Relaxed crystal structures

Na3Fe6Co18SiP14 (Cmm2), relaxed in r2SCAN:
{"group": "Cmm2", "cell": {"a": 5.17, "b": 15.571, "c": 12.674}, "sites": [["Na", "2b", 0, 0.5, 0], ["Na", "4e", 0, 0.1682, -0.0013], ["Si", "2a", 0, 0, 0.1005], ["P", "4e", 0, 0.3378, 0.0928], ["Co", "8f", 0.2542, 0.0858, 0.1947], ["Fe", "4c", 0.25, 0.25, 0.1929], ["P", "2b", 0, 0.5, 0.2949], ["P", "4e", 0, 0.1627, 0.301], ["Co", "8f", 0.252, 0.0823, 0.3978], ["Co", "4c", 0.25, 0.25, 0.3956], ["P", "2a", 0, 0, 0.4973], ["P", "4e", 0, 0.3332, 0.4964], ["Co", "8f", 0.2478, 0.0842, 0.598], ["Co", "4c", 0.25, 0.25, 0.5966], ["P", "2b", 0, 0.5, 0.6891], ["P", "4e", 0, 0.1703, 0.6955], ["Fe", "8f", 0.2488, 0.0822, 0.8025], ["Co", "4c", 0.25, 0.25, 0.8037], ["P", "2a", 0, 0, 0.9118], ["P", "4e", 0, 0.3306, 0.9007]]}

K3Fe6Co18GeP14 (Cmm2), relaxed in r2SCAN:
{"group": "Cmm2", "cell": {"a": 5.141, "b": 15.436, "c": 14.652}, "sites": [["K", "2b", 0, 0.5, 0], ["K", "4e", 0, 0.1713, -0.0006], ["Ge", "2a", 0, 0, 0.1464], ["P", "4e", 0, 0.3389, 0.1472], ["Co", "8f", 0.2535, 0.0852, 0.2392], ["Fe", "4c", 0.25, 0.25, 0.2333], ["P", "2b", 0, 0.5, 0.325], ["P", "4e", 0, 0.1627, 0.3291], ["Co", "8f", 0.2515, 0.0823, 0.4147], ["Co", "4c", 0.25, 0.25, 0.4108], ["P", "2a", 0, 0, 0.5015], ["P", "4e", 0, 0.3336, 0.4991], ["Co", "8f", 0.2482, 0.0843, 0.5887], ["Co", "4c", 0.25, 0.25, 0.5845], ["P", "2b", 0, 0.5, 0.6684], ["P", "4e", 0, 0.1711, 0.6716], ["Fe", "8f", 0.2396, 0.0807, 0.7678], ["Co", "4c", 0.25, 0.25, 0.7629], ["P", "2a", 0, 0, 0.8684], ["P", "4e", 0, 0.3305, 0.8507]]}
